Relaxed structures from a DFT study of interstitial B at the coincidence interface of C54 TiSi2(001) with Si-terminated 3C-SiC(111)

They can include metastable forms and reference structures, such as a clean host or a free molecule. Learned potentials proposed many of the starting structures, and made any amorphous part.

A periodic cell (BC28Si70Ti21), relaxed in r2SCAN with the first 23 atoms held:
120
Lattice="7.1153 4.1324 0 -7.1577 4.1324 0 -0.29 -1.2874 25.1803" pbc="T T T"
Si -1.06 2.913 21.237
Si 0.956 5.28 21.221
Si -0.024 -0.039 21.256
Si 2.013 2.316 21.264
Si -4.133 3.515 21.3
Si 4.022 4.667 21.301
Si -2.12 5.855 21.264
C 3.356 1.147 21.791
C 0.277 1.771 21.862
C -2.76 2.281 21.937
C -5.852 2.922 21.937
C 5.426 3.492 21.93
C 2.333 4.121 21.936
C -0.731 4.649 21.858
Ti -1.344 1.059 23.666
Si -1.376 4.418 23.725
Si 1.046 -0.406 23.824
Si 0.933 2.021 23.757
Si 5.71 2.688 23.832
Si -3.173 2.805 23.844
Si 2.775 3.618 23.831
Ti 0.907 5.341 23.764
Ti 3.352 1.139 23.972
Ti 0.041 4.457 0.616
Si -2.342 2.97 0.734
Ti -4.624 4.434 0.737
Ti 4.729 4.477 0.736
Si 0.105 1.718 0.773
Si 2.461 5.932 0.756
Si -0.009 7.197 0.793
Si 2.375 3.035 0.886
Si -2.285 5.886 0.89
Ti 0.075 0.312 2.912
Si -2.262 1.694 2.913
Si 2.465 1.677 2.916
Si -4.753 3.057 2.91
Si 0.012 3.06 2.851
Si 4.793 3.088 2.918
Ti -2.326 4.415 2.902
Ti 2.42 4.474 2.913
Si 0.082 5.822 2.862
Si -1.168 0.936 5.018
Ti 1.224 2.341 5.014
Ti -3.516 2.357 5.033
Si -5.863 3.724 5.035
Si 3.621 3.721 5.034
Si -1.105 3.76 5.019
Si -3.563 5.089 5.044
Si 1.176 5.085 5.043
Ti -1.158 6.464 5.016
Si 1.225 0.899 7.146
Ti -1.135 2.333 7.106
Si 1.248 3.716 7.136
Si 6.039 3.727 7.14
Si 3.59 5.078 7.11
Ti 3.629 2.343 7.2
Si -3.524 3.739 7.191
Si -1.225 5.064 7.161
Ti 1.17 6.463 7.21
Si 0.117 1.651 9.172
Si -2.363 2.884 9.228
Ti 4.751 4.338 9.211
Si 2.402 5.622 9.219
Ti 0.012 4.314 9.292
Si 2.314 2.936 9.354
Ti -4.722 4.338 9.398
Si -2.294 5.809 9.394
Si -0.097 7.173 9.478
Si 0.537 0.485 11.339
Si -4.384 2.55 11.271
Si -2.305 1.5 11.374
Si 3.263 1.99 11.385
Si 0.071 2.95 11.44
Ti -2.286 4.173 11.368
Si 0.082 5.531 11.506
Ti 2.346 4.271 11.653
Ti 5.49 3.252 11.798
B -4.667 4.359 11.891
Si 0.015 -0.016 13.742
Si 2.041 2.356 13.681
Si -1.034 3.005 13.713
Si 4.082 4.767 13.69
Si -4.176 3.632 13.762
Si 0.931 5.346 13.775
Si -2.112 5.779 13.766
C 0.321 1.769 14.318
C -2.76 2.408 14.325
C 5.404 3.502 14.279
C 2.35 4.157 14.277
C -5.819 2.953 14.406
C -0.707 4.711 14.459
C -3.803 5.345 14.465
Si 0.318 1.757 16.231
Si -2.757 2.364 16.233
Si 5.399 3.518 16.211
Si 2.344 4.128 16.214
Si -5.817 2.942 16.277
Si -0.726 4.707 16.301
Si -3.792 5.318 16.302
C -1.392 1.162 16.826
C 1.667 0.579 16.892
C -4.448 1.752 16.86
C 3.704 2.962 16.864
C 0.651 3.524 16.858
C -2.432 4.119 16.894
C -0.402 6.488 16.878
Si -1.396 1.151 18.738
Si 0.637 3.507 18.746
Si 1.67 0.57 18.774
Si -4.442 1.741 18.756
Si 3.7 2.938 18.759
Si -2.439 4.106 18.771
Si -0.409 6.482 18.756
C -0.031 -0.017 19.374
C 1.994 2.352 19.37
C -1.077 2.917 19.353
C -4.133 3.494 19.392
C 4.034 4.693 19.397
C 0.965 5.287 19.36
C -2.092 5.886 19.369

A periodic cell (BC28Si70Ti21), relaxed in r2SCAN with the first 23 atoms held:
120
Lattice="7.1153 4.1324 0 -7.1577 4.1324 0 -0.29 -1.2874 25.1803" pbc="T T T"
Si -1.06 2.913 21.237
Si 0.956 5.28 21.221
Si -0.024 -0.039 21.256
Si 2.013 2.316 21.264
Si -4.133 3.515 21.3
Si 4.022 4.667 21.301
Si -2.12 5.855 21.264
C 3.356 1.147 21.791
C 0.277 1.771 21.862
C -2.76 2.281 21.937
C -5.852 2.922 21.937
C 5.426 3.492 21.93
C 2.333 4.121 21.936
C -0.731 4.649 21.858
Ti -1.344 1.059 23.666
Si -1.376 4.418 23.725
Si 1.046 -0.406 23.824
Si 0.933 2.021 23.757
Si 5.71 2.688 23.832
Si -3.173 2.805 23.844
Si 2.775 3.618 23.831
Ti 0.907 5.341 23.764
Ti 3.352 1.139 23.972
Ti 0.104 4.533 0.604
Si -2.282 3.034 0.73
Ti -4.571 4.497 0.72
Ti 4.779 4.543 0.722
Si 2.517 6 0.734
Si 0.149 1.785 0.752
Si 0.043 7.27 0.783
Si 2.428 3.103 0.875
Si -2.237 5.952 0.87
Si 0.12 3.153 2.825
Si 0.177 5.909 2.834
Ti 0.177 0.402 2.887
Si -2.159 1.776 2.883
Si 2.57 1.758 2.882
Si -4.647 3.145 2.888
Si 4.9 3.172 2.891
Ti -2.223 4.499 2.874
Ti 2.523 4.564 2.882
Si -1.017 1.094 4.989
Ti -3.375 2.508 4.999
Ti 1.372 2.49 4.969
Si -5.723 3.88 4.998
Si -0.964 3.903 4.967
Si 3.762 3.886 4.988
Si -3.413 5.233 4.993
Si 1.333 5.257 4.993
Ti -1.015 6.623 4.981
Si 1.428 3.89 7.045
Si 1.415 1.086 7.106
Ti -0.964 2.506 7.066
Ti 3.842 2.503 7.095
Si -3.325 3.924 7.142
Si 6.231 3.909 7.111
Si -1.018 5.22 7.087
Si 3.778 5.248 7.097
Ti 1.381 6.644 7.154
Si 0.322 1.951 9.102
Si 2.572 3.223 9.111
Si -2.156 3.12 9.205
Ti 0.287 4.611 9.18
Ti 4.982 4.555 9.215
Si 2.683 5.954 9.222
Si -2.053 5.966 9.274
Si 0.072 7.269 9.346
Ti -4.54 4.596 9.382
Si 0.54 0.612 11.148
Si 3.494 2.216 11.156
Si 0.151 3.28 11.277
Ti 2.534 4.505 11.332
Si -2.291 1.738 11.417
Ti -2.083 4.401 11.354
Si -4.304 3.025 11.48
Si 0.258 5.738 11.508
Ti 5.575 3.414 11.805
B 1.661 2.169 11.898
Si -1.133 2.908 13.733
Si 4.006 4.696 13.715
Si -2.166 5.746 13.732
Si -0.024 -0.062 13.781
Si 1.923 2.245 13.818
Si -4.175 3.463 13.793
Si 0.898 5.268 13.791
C 5.348 3.445 14.282
C 2.289 4.067 14.331
C 0.212 1.703 14.417
C -2.803 2.299 14.42
C -5.861 2.885 14.43
C -0.768 4.648 14.433
C -3.857 5.23 14.425
Si 5.356 3.471 16.222
Si 2.299 4.077 16.249
Si 0.245 1.707 16.285
Si -2.796 2.297 16.285
Si -5.857 2.892 16.294
Si -0.771 4.658 16.294
Si -3.832 5.245 16.287
C 1.627 0.533 16.901
C -1.443 1.101 16.882
C -4.492 1.703 16.893
C 3.665 2.898 16.862
C 0.601 3.482 16.881
C -2.469 4.07 16.905
C -0.444 6.44 16.879
Si 1.649 0.542 18.78
Si -1.424 1.115 18.765
Si -4.469 1.712 18.773
Si 3.676 2.902 18.761
Si 0.608 3.483 18.758
Si -2.461 4.08 18.778
Si -0.434 6.453 18.759
C -0.049 -0.045 19.382
C 1.972 2.328 19.373
C -1.1 2.89 19.364
C -4.152 3.471 19.4
C 4.008 4.661 19.408
C 0.94 5.264 19.369
C -2.111 5.861 19.375

A periodic cell (BC28Si70Ti21), relaxed in r2SCAN with the first 23 atoms held:
120
Lattice="7.1153 4.1324 0 -7.1577 4.1324 0 -0.29 -1.2874 25.1803" pbc="T T T"
Si -1.06 2.913 21.237
Si 0.956 5.28 21.221
Si -0.024 -0.039 21.256
Si 2.013 2.316 21.264
Si -4.133 3.515 21.3
Si 4.022 4.667 21.301
Si -2.12 5.855 21.264
C 3.356 1.147 21.791
C 0.277 1.771 21.862
C -2.76 2.281 21.937
C -5.852 2.922 21.937
C 5.426 3.492 21.93
C 2.333 4.121 21.936
C -0.731 4.649 21.858
Ti -1.344 1.059 23.666
Si -1.376 4.418 23.725
Si 1.046 -0.406 23.824
Si 0.933 2.021 23.757
Si 5.71 2.688 23.832
Si -3.173 2.805 23.844
Si 2.775 3.618 23.831
Ti 0.907 5.341 23.764
Ti 3.352 1.139 23.972
Ti 0.071 4.503 0.618
Si -2.316 3.008 0.737
Ti -4.6 4.473 0.738
Ti 4.755 4.519 0.734
Si 0.13 1.758 0.768
Si 2.492 5.969 0.753
Si 0.013 7.244 0.796
Si 2.398 3.081 0.886
Si -2.259 5.928 0.882
Si 0.054 3.114 2.842
Ti 0.11 0.37 2.917
Si 2.498 1.733 2.91
Si -2.219 1.751 2.908
Si -4.715 3.107 2.91
Si 4.824 3.139 2.909
Ti -2.29 4.469 2.893
Ti 2.458 4.526 2.921
Si 0.124 5.88 2.86
Si -1.112 1.042 5.028
Ti -3.457 2.445 5.032
Ti 1.282 2.441 5.009
Si -5.804 3.825 5.033
Si -1.065 3.834 4.989
Si 3.693 3.815 5.046
Si -3.489 5.203 5.027
Si 1.244 5.183 5.043
Ti -1.1 6.583 5.003
Si -0.978 5.188 7.022
Si 1.257 1.028 7.137
Ti -1.089 2.469 7.123
Si 1.351 3.812 7.137
Si 6.102 3.85 7.15
Si -3.595 3.852 7.086
Si 3.624 5.174 7.136
Ti 3.71 2.416 7.235
Ti 1.259 6.579 7.231
B -2.273 4.6 8.521
Si 0.212 1.846 9.163
Ti 0.094 4.5 9.246
Ti 4.851 4.531 9.236
Si 2.52 5.862 9.312
Si -2.237 2.809 9.397
Si 2.388 3.128 9.379
Ti -4.65 4.522 9.399
Si -0.036 7.256 9.424
Si -2.387 6.265 9.621
Si 0.497 0.577 11.217
Ti -2.24 4.402 11.294
Si 0.097 3.153 11.405
Si -2.442 1.627 11.49
Si 2.994 1.985 11.485
Si -4.411 3.005 11.511
Si 0.087 5.693 11.492
Ti 2.375 4.485 11.587
Ti 5.402 3.341 11.831
Si 0.017 -0.055 13.725
Si 2.031 2.282 13.701
Si -1.064 2.94 13.683
Si 4.051 4.727 13.733
Si -2.138 5.734 13.732
Si -4.144 3.487 13.787
Si 0.909 5.306 13.773
C 0.302 1.729 14.311
C 5.389 3.459 14.265
C 2.323 4.099 14.276
C -2.747 2.333 14.398
C -5.836 2.905 14.424
C -0.734 4.662 14.427
C -3.822 5.247 14.439
Si 0.301 1.724 16.229
Si 5.387 3.483 16.205
Si 2.324 4.093 16.22
Si -2.759 2.319 16.268
Si -5.835 2.908 16.285
Si -0.745 4.67 16.284
Si -3.808 5.262 16.29
C -1.397 1.12 16.842
C 3.689 2.919 16.847
C 1.652 0.547 16.892
C -4.462 1.717 16.869
C 0.632 3.493 16.855
C -2.442 4.085 16.9
C -0.42 6.45 16.873
Si -1.399 1.126 18.745
Si 0.627 3.488 18.745
Si 1.663 0.55 18.774
Si -4.452 1.72 18.76
Si 3.692 2.915 18.753
Si -2.445 4.088 18.774
Si -0.419 6.46 18.754
C -0.035 -0.038 19.376
C 1.987 2.336 19.367
C -1.083 2.898 19.355
C -4.139 3.477 19.392
C 4.027 4.672 19.395
C 0.956 5.269 19.36
C -2.099 5.869 19.37

A periodic cell (BC28Si70Ti21), relaxed in r2SCAN with the first 23 atoms held:
120
Lattice="7.1153 4.1324 0 -7.1577 4.1324 0 -0.29 -1.2874 25.1803" pbc="T T T"
Si -1.06 2.913 21.237
Si 0.956 5.28 21.221
Si -0.024 -0.039 21.256
Si 2.013 2.316 21.264
Si -4.133 3.515 21.3
Si 4.022 4.667 21.301
Si -2.12 5.855 21.264
C 3.356 1.147 21.791
C 0.277 1.771 21.862
C -2.76 2.281 21.937
C -5.852 2.922 21.937
C 5.426 3.492 21.93
C 2.333 4.121 21.936
C -0.731 4.649 21.858
Ti -1.344 1.059 23.666
Si -1.376 4.418 23.725
Si 1.046 -0.406 23.824
Si 0.933 2.021 23.757
Si 5.71 2.688 23.832
Si -3.173 2.805 23.844
Si 2.775 3.618 23.831
Ti 0.907 5.341 23.764
Ti 3.352 1.139 23.972
Ti 0.051 4.494 0.613
Si -2.332 3.002 0.733
Ti -4.617 4.471 0.737
Ti 4.735 4.513 0.727
Si 0.11 1.758 0.769
Si 2.468 5.965 0.75
Si -0.004 7.236 0.789
Si 2.382 3.074 0.884
Si -2.28 5.922 0.885
Si -0.004 3.115 2.845
Ti 0.057 0.363 2.904
Si -2.281 1.743 2.899
Si 2.441 1.728 2.911
Si -4.768 3.109 2.9
Si 4.773 3.139 2.907
Ti -2.347 4.465 2.893
Ti 2.4 4.528 2.906
Si 0.063 5.873 2.853
Si -1.169 1.036 4.996
Ti 1.215 2.434 5.007
Ti -3.522 2.45 5.018
Si -5.876 3.805 5.024
Si 3.614 3.821 5.02
Si -1.115 3.861 5.001
Si -3.57 5.184 5.028
Si 1.167 5.18 5.035
Ti -1.167 6.562 5.003
Si 1.214 0.999 7.13
Ti -1.185 2.459 7.065
Si 1.245 3.837 7.13
Si 5.989 3.839 7.101
Si 3.535 5.182 7.107
Ti 3.593 2.448 7.164
Si -3.547 3.855 7.163
Si -1.243 5.197 7.16
Ti 1.164 6.565 7.21
Si 0.12 1.904 9.069
Si -2.402 3.094 9.2
Ti 4.768 4.514 9.179
Si 2.336 3.063 9.341
Ti 0.033 4.5 9.276
Si 2.454 5.828 9.29
Si -0.16 7.263 9.348
Ti -4.744 4.467 9.384
Si -2.36 5.949 9.35
B -0.58 0.943 10.657
Si -2.386 1.634 11.342
Si 3.031 1.947 11.393
Si -0.061 3.018 11.371
Ti -2.242 4.403 11.37
Si -4.351 2.916 11.49
Si 0.154 5.683 11.504
Si -6.379 4.032 11.585
Ti 2.407 4.405 11.57
Ti 5.368 3.255 11.685
Si 2.06 2.279 13.674
Si -1 2.951 13.712
Si 4.109 4.715 13.688
Si -2.087 5.742 13.73
Si 0.094 -0.059 13.812
Si -4.082 3.473 13.781
Si 0.955 5.298 13.792
C 0.349 1.735 14.345
C 5.445 3.457 14.261
C 2.374 4.09 14.261
C -2.691 2.317 14.38
C -0.691 4.666 14.445
C -3.784 5.248 14.42
C -5.767 2.882 14.462
Si 0.336 1.725 16.248
Si 5.418 3.479 16.211
Si 2.359 4.085 16.213
Si -2.723 2.308 16.259
Si -5.79 2.894 16.308
Si -0.714 4.67 16.294
Si -3.781 5.258 16.279
C -1.367 1.115 16.848
C 3.719 2.912 16.844
C 1.685 0.541 16.899
C -4.422 1.703 16.876
C 0.664 3.494 16.863
C -2.417 4.078 16.893
C -0.388 6.448 16.881
Si -1.382 1.124 18.748
Si 0.646 3.488 18.749
Si 1.683 0.548 18.779
Si -4.429 1.713 18.765
Si 3.709 2.91 18.752
Si -2.43 4.083 18.771
Si -0.402 6.458 18.759
C -0.019 -0.04 19.378
C 2.002 2.334 19.369
C -1.068 2.896 19.354
C -4.123 3.473 19.393
C 4.044 4.666 19.398
C 0.972 5.268 19.363
C -2.085 5.865 19.369

A periodic cell (BC28Si70Ti21), relaxed in r2SCAN with the first 23 atoms held:
120
Lattice="7.1153 4.1324 0 -7.1577 4.1324 0 -0.29 -1.2874 25.1803" pbc="T T T"
Si -1.06 2.913 21.237
Si 0.956 5.28 21.221
Si -0.024 -0.039 21.256
Si 2.013 2.316 21.264
Si -4.133 3.515 21.3
Si 4.022 4.667 21.301
Si -2.12 5.855 21.264
C 3.356 1.147 21.791
C 0.277 1.771 21.862
C -2.76 2.281 21.937
C -5.852 2.922 21.937
C 5.426 3.492 21.93
C 2.333 4.121 21.936
C -0.731 4.649 21.858
Ti -1.344 1.059 23.666
Si -1.376 4.418 23.725
Si 1.046 -0.406 23.824
Si 0.933 2.021 23.757
Si 5.71 2.688 23.832
Si -3.173 2.805 23.844
Si 2.775 3.618 23.831
Ti 0.907 5.341 23.764
Ti 3.352 1.139 23.972
Ti 0.05 4.498 0.608
Si -2.333 3.006 0.731
Ti -4.618 4.475 0.735
Ti 4.733 4.518 0.724
Si 2.466 5.968 0.747
Si 0.108 1.763 0.765
Si -0.005 7.241 0.785
Si 2.381 3.08 0.88
Si -2.282 5.928 0.882
Si -0.017 3.123 2.837
Si 0.051 5.88 2.846
Ti 0.046 0.371 2.895
Si -2.295 1.75 2.896
Si 2.432 1.734 2.905
Si -4.77 3.114 2.892
Si 4.76 3.146 2.902
Ti -2.359 4.473 2.889
Ti 2.39 4.532 2.902
Si -1.177 1.05 4.987
Ti -3.53 2.462 5.019
Ti 1.206 2.453 4.992
Si -5.891 3.804 4.999
Si 3.605 3.834 5.019
Si -1.124 3.877 4.993
Si -3.581 5.197 5.026
Si 1.154 5.196 5.021
Ti -1.179 6.577 4.995
Si 1.208 0.991 7.075
Ti -1.221 2.473 7.054
Si 1.224 3.87 7.113
Si 5.971 3.856 7.093
Si 3.514 5.192 7.115
Ti 3.562 2.464 7.17
Si -3.565 3.87 7.167
Si -1.27 5.215 7.15
Ti 1.158 6.582 7.19
Si 0.209 2.013 8.952
Si -2.406 3.096 9.218
Ti 4.75 4.523 9.194
Ti 0.004 4.552 9.286
Si 2.437 5.886 9.33
Si -0.227 7.193 9.27
Si 2.35 3.144 9.357
Ti -4.806 4.513 9.372
Si -2.422 5.942 9.357
Si -0.268 0.936 10.852
Si -2.564 1.667 11.352
Si 2.987 1.987 11.402
Ti -2.343 4.4 11.387
Si -0.016 3.198 11.457
Si 0.15 5.728 11.529
Si -4.642 3.02 11.558
Ti 2.357 4.413 11.627
Ti 5.3 3.223 11.699
B -6.611 3.596 11.798
Si 0.126 -0.101 13.734
Si 2.075 2.281 13.686
Si -0.992 2.955 13.716
Si 4.109 4.715 13.701
Si -4.075 3.468 13.814
Si 0.962 5.287 13.825
Si -2.07 5.742 13.752
C 0.36 1.705 14.304
C 5.458 3.459 14.255
C 2.381 4.085 14.281
C -2.68 2.316 14.387
C -3.77 5.246 14.43
C -5.757 2.872 14.487
C -0.686 4.661 14.471
Si 0.344 1.709 16.226
Si 5.427 3.477 16.206
Si 2.366 4.079 16.225
Si -2.716 2.304 16.267
Si -5.784 2.889 16.323
Si -0.708 4.665 16.31
Si -3.771 5.255 16.288
C -1.357 1.111 16.845
C 3.728 2.909 16.849
C 1.692 0.538 16.902
C -4.414 1.698 16.886
C 0.67 3.481 16.86
C -2.411 4.074 16.903
C -0.383 6.445 16.89
Si -1.376 1.121 18.747
Si 0.649 3.481 18.747
Si 1.686 0.547 18.78
Si -4.424 1.709 18.77
Si 3.715 2.908 18.755
Si -2.427 4.08 18.777
Si -0.399 6.457 18.764
C -0.015 -0.041 19.38
C 2.007 2.332 19.37
C -1.065 2.893 19.355
C -4.121 3.471 19.397
C 4.05 4.664 19.401
C 0.975 5.263 19.363
C -2.082 5.863 19.373

A periodic cell (BC28Si70Ti21), relaxed in r2SCAN with the first 23 atoms held:
120
Lattice="7.1153 4.1324 0 -7.1577 4.1324 0 -0.29 -1.2874 25.1803" pbc="T T T"
Si -1.06 2.913 21.237
Si 0.956 5.28 21.221
Si -0.024 -0.039 21.256
Si 2.013 2.316 21.264
Si -4.133 3.515 21.3
Si 4.022 4.667 21.301
Si -2.12 5.855 21.264
C 3.356 1.147 21.791
C 0.277 1.771 21.862
C -2.76 2.281 21.937
C -5.852 2.922 21.937
C 5.426 3.492 21.93
C 2.333 4.121 21.936
C -0.731 4.649 21.858
Ti -1.344 1.059 23.666
Si -1.376 4.418 23.725
Si 1.046 -0.406 23.824
Si 0.933 2.021 23.757
Si 5.71 2.688 23.832
Si -3.173 2.805 23.844
Si 2.775 3.618 23.831
Ti 0.907 5.341 23.764
Ti 3.352 1.139 23.972
Ti 0.046 4.502 0.609
Si -2.338 3.009 0.727
Ti -4.62 4.48 0.73
Ti 4.728 4.522 0.717
Si 2.464 5.974 0.745
Si 0.102 1.769 0.763
Si -0.007 7.244 0.783
Si 2.376 3.085 0.878
Si -2.287 5.932 0.882
Si -0.035 3.129 2.838
Ti 0.025 0.379 2.891
Si 2.407 1.743 2.9
Si -2.308 1.756 2.883
Si -4.809 3.125 2.884
Si 4.747 3.154 2.896
Ti -2.377 4.477 2.883
Ti 2.368 4.544 2.898
Si 0.033 5.889 2.851
Si -1.211 1.055 4.981
Ti -3.56 2.473 4.98
Ti 1.181 2.459 4.998
Si 3.577 3.834 5.002
Si -5.904 3.859 5.016
Si -1.15 3.883 4.994
Si -3.602 5.214 5.007
Si 1.134 5.197 5.029
Ti -1.2 6.588 4.997
Ti -1.211 2.472 7.052
Si 1.166 3.831 7.142
Si -3.672 3.867 7.101
Si 5.934 3.883 7.108
Si 3.503 5.217 7.055
Si 1.109 1.061 7.153
Ti 3.536 2.471 7.152
Si -1.285 5.237 7.16
Ti 1.075 6.618 7.169
Si -2.339 3.353 9.018
Si 2.29 5.752 9.102
Si -0.089 1.78 9.224
Ti 4.643 4.563 9.174
Si 2.258 3.067 9.322
Ti -0.025 4.533 9.309
Ti -4.809 4.487 9.381
Si -2.439 5.995 9.35
Si -0.215 7.393 9.361
B -3.448 2.37 10.374
Ti -2.339 4.346 11.34
Si 0.565 0.332 11.381
Si -1.947 1.469 11.381
Si 2.96 1.994 11.421
Si 0.012 3.092 11.434
Ti 2.502 4.531 11.418
Si 0.231 5.694 11.58
Si -4.706 3.074 11.687
Ti 5.394 3.106 11.653
Si 0.11 -0.076 13.733
Si 2.097 2.25 13.707
Si -0.962 2.934 13.734
Si 4.109 4.699 13.666
Si -2.049 5.703 13.739
Si 0.981 5.264 13.816
Si -4.041 3.465 13.851
C 5.465 3.441 14.233
C 0.375 1.703 14.349
C 2.393 4.06 14.297
C -2.658 2.296 14.391
C -5.757 2.874 14.453
C -0.666 4.643 14.477
C -3.744 5.229 14.452
Si 5.437 3.464 16.198
Si 2.377 4.067 16.229
Si 0.354 1.704 16.25
Si -2.702 2.291 16.271
Si -5.782 2.886 16.306
Si -0.695 4.653 16.314
Si -3.755 5.245 16.301
C 1.703 0.528 16.906
C -1.349 1.097 16.851
C -4.41 1.695 16.878
C 3.741 2.9 16.854
C 0.68 3.475 16.875
C -2.398 4.061 16.911
C -0.374 6.437 16.885
Si 1.693 0.54 18.783
Si -1.372 1.113 18.75
Si -4.421 1.707 18.766
Si 3.722 2.903 18.756
Si 0.655 3.477 18.754
Si -2.419 4.073 18.781
Si -0.393 6.452 18.762
C -0.01 -0.046 19.382
C 2.013 2.327 19.372
C -1.06 2.886 19.359
C -4.115 3.466 19.399
C 4.051 4.661 19.401
C 0.98 5.261 19.364
C -2.075 5.858 19.374

A slab (BC28Si70Ti21, net moment 2 μB), relaxed in r2SCAN with the first 23 atoms held:
120
Lattice="7.1153 4.1324 0 -7.1577 4.1324 0 0 0 36.32" pbc="T T F"
Si 2.013 2.316 14.02
Si -1.06 2.913 13.993
Si 0.956 5.28 13.977
Si -2.12 5.855 14.02
Si -0.066 8.226 14.012
Si -4.133 3.515 14.056
Si 4.022 4.667 14.057
C -3.802 5.279 14.547
C 0.277 1.771 14.618
C -0.731 4.649 14.614
C -2.76 2.281 14.693
C 5.426 3.492 14.686
C 2.333 4.121 14.692
C 1.263 7.054 14.693
Ti -1.344 1.059 16.422
Si 0.933 2.021 16.514
Si -1.376 4.418 16.481
Ti 0.907 5.341 16.52
Si -3.173 2.805 16.6
Si 2.775 3.618 16.587
Si -6.112 3.726 16.58
Si -1.448 6.82 16.588
Ti -3.806 5.271 16.728
B 0.307 1.727 5.537
Si -0.006 0.019 6.506
Si 1.945 2.301 6.506
Si -1.008 2.863 6.507
Si -4.104 3.501 6.464
Si 4.029 4.67 6.467
Si 0.964 5.282 6.466
Si -2.089 5.857 6.467
C -2.739 2.308 7.065
C 5.409 3.505 7.063
C 2.317 4.083 7.063
C -0.727 4.662 7.066
C -3.802 5.279 7.066
C 1.302 7.062 7.067
C 0.308 1.727 7.329
Si -2.75 2.314 8.98
Si 5.396 3.504 8.978
Si 2.325 4.086 8.979
Si -0.73 4.675 8.981
Si -3.798 5.273 8.983
Si 1.302 7.05 8.983
Si 0.305 1.727 9.11
C -1.409 1.129 9.645
C 3.695 2.912 9.597
C 0.631 3.518 9.642
C -2.433 4.091 9.598
C 2.664 5.857 9.594
C -0.397 6.453 9.593
C -5.474 4.671 9.651
Si -1.41 1.131 11.519
Si 3.693 2.908 11.501
Si 0.627 3.506 11.513
Si -2.437 4.092 11.502
Si -5.475 4.675 11.53
Si 2.671 5.859 11.501
Si -0.405 6.461 11.49
C 1.987 2.336 12.122
C -1.084 2.906 12.114
C -4.124 3.476 12.146
C 0.965 5.281 12.119
C -2.09 5.869 12.113
C -0.071 8.228 12.126
C 4.021 4.668 12.154
Ti -0.228 3.206 18.558
Si -0.164 0.47 18.717
Si -2.609 1.716 18.68
Ti -4.897 3.181 18.683
Ti 4.456 3.223 18.679
Si 2.187 4.677 18.694
Si -0.287 5.943 18.739
Si 2.102 1.78 18.829
Si -2.559 4.633 18.83
Si -0.262 1.818 20.803
Si -0.191 4.585 20.808
Ti -2.598 3.171 20.851
Ti 2.151 3.235 20.855
Si -4.968 4.568 20.863
Si 4.584 4.587 20.863
Si 2.092 5.948 20.858
Si -2.633 5.974 20.866
Ti -0.243 7.339 20.861
Ti 0.973 1.145 22.969
Si -1.359 2.547 22.978
Si 3.368 2.529 22.975
Si -3.819 3.873 22.987
Si 0.921 3.876 22.979
Si 5.691 3.876 22.979
Ti -1.414 5.262 22.974
Ti 3.338 5.277 22.991
Si 0.992 6.665 22.976
Ti -1.403 1.132 25.1
Si -3.75 2.543 25.137
Si 0.983 2.554 25.099
Si -6.196 3.859 25.095
Si -1.463 3.864 25.127
Si 3.322 3.873 25.092
Ti -3.784 5.28 25.107
Ti 0.942 5.277 25.116
Si -1.38 6.656 25.115
Si -0.073 0.606 27.163
Si 2.108 1.803 27.227
Ti 4.489 3.139 27.21
Si 2.128 4.559 27.215
Si -2.592 1.736 27.266
Ti -4.966 3.212 27.317
Ti -0.236 3.214 27.3
Si -2.602 4.59 27.294
Si -0.324 5.89 27.257
Si 0.172 7.468 29.084
Si -4.21 4.902 29.258
Si 2.451 5.73 29.261
Ti -2.436 3.024 29.393
Ti 2.245 3.204 29.378
Ti -1.84 5.947 29.421
Si -0.091 1.81 29.498
Si 4.687 4.493 29.455
Si -0.05 4.178 29.826
